Relaxed surfaces of Ba4TeV2O8 (Cc)

Miller indices refer to the conventional cell with roughly a = 11.0 Å, b = 15.3 Å, c = 9.7 Å, beta = 128.7°. A slab's termination, or an adsorbate's site, needn't be the most stable one. Unless it was free, the lattice is the bulk crystal's, which may come from another functional.

A (100) slab (24 Ba, 48 O, 6 Te and 12 V atoms), relaxed in r2SCAN with the first 36 atoms held:
90
Lattice="9.732 0 0 0 15.276 0 0 0 28.4587" pbc="T T F"
Ba 5.993 4.08 11.91
Ba 1.127 11.196 11.91
O 5.016 6.854 11.963
O 0.15 8.422 11.963
O 8.348 5.411 12.198
O 3.482 9.865 12.198
Ba 8.428 0.838 12.773
Ba 3.562 14.438 12.773
O 1.227 5.161 13.161
Ba 2.5 7.496 13.235
Ba 7.366 7.78 13.235
O 6.093 10.115 13.161
V 9.31 4.895 13.514
V 4.444 10.381 13.514
O 1.251 0.395 13.689
O 6.117 14.881 13.689
O 9.146 3.226 13.786
O 4.28 12.05 13.786
O 6.377 2.316 13.982
O 1.511 12.96 13.982
Ba 2.162 2.781 14.477
Ba 7.028 12.495 14.477
V 5.729 0.918 14.721
V 0.863 14.358 14.721
O 4.025 0.914 14.901
O 8.768 5.74 14.91
O 3.902 9.536 14.91
O 8.891 14.362 14.901
Te 4.619 5.446 15.258
Te 9.485 9.83 15.258
Ba 7.415 3.558 16.208
Ba 2.549 11.718 16.208
O 6.438 0.784 16.261
O 1.572 14.492 16.261
O 0.037 2.227 16.496
O 4.903 13.049 16.496
O 8.277 1.25 8.288
O 3.411 14.026 8.288
Ba 7.38 6.378 8.687
Ba 2.514 8.898 8.687
O 8.42 4.102 9.06
O 3.554 11.174 9.06
Ba 5.875 0.051 9.253
Ba 1.009 15.225 9.253
O 0.071 7.116 9.362
O 4.937 8.16 9.362
V 8.33 2.416 9.512
V 3.464 12.86 9.512
O 5.249 5.439 9.675
O 0.383 9.838 9.675
O 9.719 2.099 10.436
O 2.777 6.789 10.358
V 4.497 6.807 10.356
O 7.643 8.487 10.358
V 9.363 8.469 10.356
O 4.853 13.177 10.436
Ba 0.995 4.71 10.468
Ba 5.861 10.566 10.468
O 7.024 2.056 10.562
O 2.158 13.22 10.562
Te 3.386 2.076 10.685
Te 8.252 13.2 10.685
O 2.684 2.49 17.301
Ba 0.178 6.832 17.25
Ba 5.044 8.444 17.25
O 7.55 12.786 17.301
Ba 3.896 0.118 17.701
Ba 8.762 15.158 17.701
V 1.054 2.709 17.796
V 5.92 12.568 17.796
O 7.923 5.336 18.145
O 3.057 9.94 18.145
O 0.928 4.376 18.27
O 2.713 7.21 18.306
O 7.579 8.066 18.306
O 5.794 10.901 18.27
Ba 3.723 4.725 18.617
Ba 8.589 10.551 18.617
O 5.462 6.512 18.998
O 0.596 8.764 18.998
O 0.569 1.805 19.121
V 7.157 6.579 19.091
V 2.291 8.697 19.091
O 5.435 13.471 19.121
Te 6.151 2.267 19.368
Te 1.285 13.009 19.368
Ba 8.818 3.968 20.26
Ba 3.952 11.308 20.26
O 7.796 6.317 20.617
O 2.93 8.959 20.617

A (010) slab (16 Ba, 32 O, 4 Te and 8 V atoms), relaxed in r2SCAN with the first 32 atoms held:
60
Lattice="9.0537 0 0 -3.0562 9.2397 0 0 0 32.2627" pbc="T T F"
Ba 6.929 1.156 12.171
Ba 5.401 5.776 12.454
O 0.913 7.104 12.707
O 4.983 2.988 13.097
Ba 2.297 0.003 13.151
V 3.299 3.177 13.23
O 2.935 4.852 13.226
O -0.095 0.351 14.21
Te -1.066 4.399 14.504
O 3.196 9.138 14.54
O 2.801 2.329 14.628
O 4.931 6.962 14.789
Ba 1.947 6.486 15.094
V 4.749 8.638 15.056
O 0.429 8.879 15.538
Ba 5.24 2.043 15.87
Ba 0.714 2.043 16.392
O 4.955 8.879 16.725
Ba 6.474 6.486 17.169
V 0.222 8.638 17.207
O 0.404 6.962 17.474
O 7.328 2.329 17.635
O -1.33 9.138 17.723
Te 3.46 4.399 17.758
O 4.432 0.351 18.053
V 7.826 3.177 19.033
O -1.592 4.852 19.037
Ba 6.824 0.003 19.112
O 0.457 2.988 19.166
O 5.439 7.104 19.556
Ba 0.874 5.776 19.809
Ba 2.403 1.156 20.092
O 6.026 5.024 8.245
Ba 4.219 6.737 8.959
O 5.787 2.325 9.242
V 5.948 3.988 9.569
Ba 3.383 1.752 9.689
O 1.69 6.733 10.052
Te -2.528 8.906 10.174
O 4.409 4.491 10.253
O 7.157 4.276 10.776
O 4.517 0.144 11.285
V 1.893 7.717 11.426
Ba 0.572 4.662 11.497
O 3.562 7.691 11.738
O 2.397 2.486 11.922
O 6.924 2.486 20.341
O -0.965 7.691 20.525
Ba 5.099 4.662 20.765
V 6.42 7.717 20.837
O -0.01 0.144 20.978
O 2.63 4.276 21.487
O -0.118 4.491 22.01
Te 1.999 8.906 22.089
O 6.216 6.733 22.211
Ba 7.91 1.752 22.574
V 1.421 3.988 22.693
O 1.26 2.325 23.021
Ba -0.308 6.737 23.303
O 1.499 5.024 24.018

A (10-1) slab (24 Ba, 48 O, 6 Te and 12 V atoms), relaxed in r2SCAN with the first 30 atoms held:
90
Lattice="9.0537 0 0 0 15.276 0 0 0 28.9488" pbc="T T F"
Ba 8.457 0.142 12.52
Ba 3.931 7.496 12.52
O 5.96 9.536 13.325
O 1.434 13.378 13.325
O 5.991 0.914 13.444
O 1.464 6.724 13.444
Ba 8.352 8.476 13.673
Ba 3.825 14.438 13.673
O 3.254 9.865 13.777
O 7.781 13.049 13.777
Te 1.99 2.192 13.896
Te 6.517 5.446 13.896
O 0.486 10.864 14.036
O 5.013 12.05 14.036
V 4.806 10.381 14.278
V 0.279 12.533 14.278
V 6.355 0.918 15.119
V 1.828 6.72 15.119
O 8.04 0.784 15.308
O 3.513 6.854 15.308
O 0.97 8.033 15.811
O 5.497 14.881 15.811
O 5.857 2.316 15.966
O 1.33 5.322 15.966
O 4.988 10.115 15.954
O 0.461 12.799 15.954
Ba 8.297 3.558 16.252
Ba 3.77 4.08 16.252
Ba 2.004 10.419 16.429
Ba 6.531 12.495 16.429
O 8.728 1.886 8.168
O 4.201 5.752 8.168
Ba 2.386 7.781 8.299
Ba 6.912 15.133 8.299
O 8.875 8.276 8.827
O 4.348 14.638 8.827
Ba 2.134 1.074 9.189
Ba 6.661 6.564 9.189
V 8.142 2.647 9.574
O 3.464 3.281 9.589
O 7.991 4.357 9.589
V 3.615 4.991 9.574
Te 4.881 9.499 9.622
Te 0.354 13.415 9.622
O 6.661 1.881 9.938
O 2.134 5.757 9.938
V 0.059 8.529 10.497
V 4.586 14.385 10.497
O 0.208 2.255 10.818
O 4.735 5.383 10.818
O 1.743 8.508 10.774
O 6.27 14.406 10.774
O 3.798 0.418 11.292
O 8.325 7.22 11.292
O 8.605 9.972 11.268
O 4.078 12.942 11.268
Ba 2.124 11.163 11.51
Ba 6.651 11.751 11.51
Ba 4.993 2.793 11.745
Ba 0.466 4.845 11.745
Ba 5.312 7.79 17.181
Ba 0.785 15.124 17.181
O 3.078 2.031 18.233
O 7.605 5.607 18.233
Ba 5.287 0.747 18.257
Ba 0.76 6.891 18.257
O 2.863 8.689 18.27
O 7.39 14.225 18.27
Te 8.052 9.906 18.448
Te 3.525 13.008 18.448
O 0.343 2.324 18.49
O 4.869 5.314 18.49
O 6.632 3.067 18.623
O 2.105 4.571 18.623
V 1.868 2.929 19.021
V 6.394 4.71 19.021
V 3.182 8.644 19.959
V 7.709 14.27 19.959
O 4.84 8.337 20.059
O 0.314 14.577 20.059
Ba 5.511 11.004 20.41
Ba 0.984 11.91 20.41
O 6.8 0.331 20.558
O 2.273 7.307 20.558
Ba 8.145 2.444 20.747
O 1.878 2.934 20.729
O 6.405 4.704 20.729
Ba 3.618 5.194 20.747
O 2.912 10.153 20.75
O 7.438 12.761 20.75

A (021) slab (16 Ba, 32 O, 4 Te and 8 V atoms), relaxed in r2SCAN with the first 20 atoms held:
60
Lattice="10.7863 0 0 -0.5907 10.9997 0 0 0 26.284" pbc="T T F"
O 9.69 2.846 11.199
O 0.932 4.698 11.163
Ba 7.392 1.344 11.311
O 6.61 9.357 11.429
V 3.947 1.052 11.581
Ba 4.096 8.879 12.266
O 2.242 10.943 12.263
Ba 3.464 4.356 12.375
O 4.879 1.862 12.75
Te 6.957 4.797 12.999
O 10.582 1.007 13.285
Te 1.016 7.526 13.397
Ba 10.302 3.969 13.636
Ba 8.172 8.259 13.57
O 7.936 0.123 13.68
O 1.945 2.849 14.128
V 9.387 0.627 14.433
O 5.637 8.077 14.399
O 3.974 10.246 14.701
Ba 1.397 10.942 14.799
O 4.886 7.216 7.917
Te 6.19 2.407 8.094
O 2.291 6.086 8.284
Ba 5.133 9.842 8.437
Ba 3.005 3.565 8.475
O 7.304 8.451 8.898
V 3.664 6.798 8.995
O 0.598 2.853 9.082
Ba 6.973 5.652 9.277
O 9.624 5.132 9.438
O 3.186 8.243 9.814
O 8.51 10.759 10.026
O 4.309 5.585 10.053
Ba 0.466 7.105 10.092
V 10.556 3.886 10.154
V 7.907 9.182 10.311
O 5.013 0.087 10.655
O 3.006 2.196 10.708
Ba 0.587 0.759 10.834
O 9.109 8.213 11.028
O 3.482 4.946 15.069
Ba 6.091 1.42 15.16
O 9.373 10.232 15.227
O 9.036 1.971 15.46
V 2.735 3.469 15.556
V 4.919 9.09 15.598
O 10.16 5.249 15.89
Ba 5.734 5.868 16.009
O 8.012 7.216 16.023
O 3.903 2.369 16.056
O 6.11 9.988 16.421
Ba 1.645 6.647 16.622
O 4.077 7.97 16.588
O 1.662 3.948 16.807
V 9.023 6.085 16.858
Ba 8.578 9.357 17.543
Ba 10.213 2.995 17.576
O 8.022 4.919 17.573
O 9.956 7.035 17.916
Te 1.089 0.147 18.193
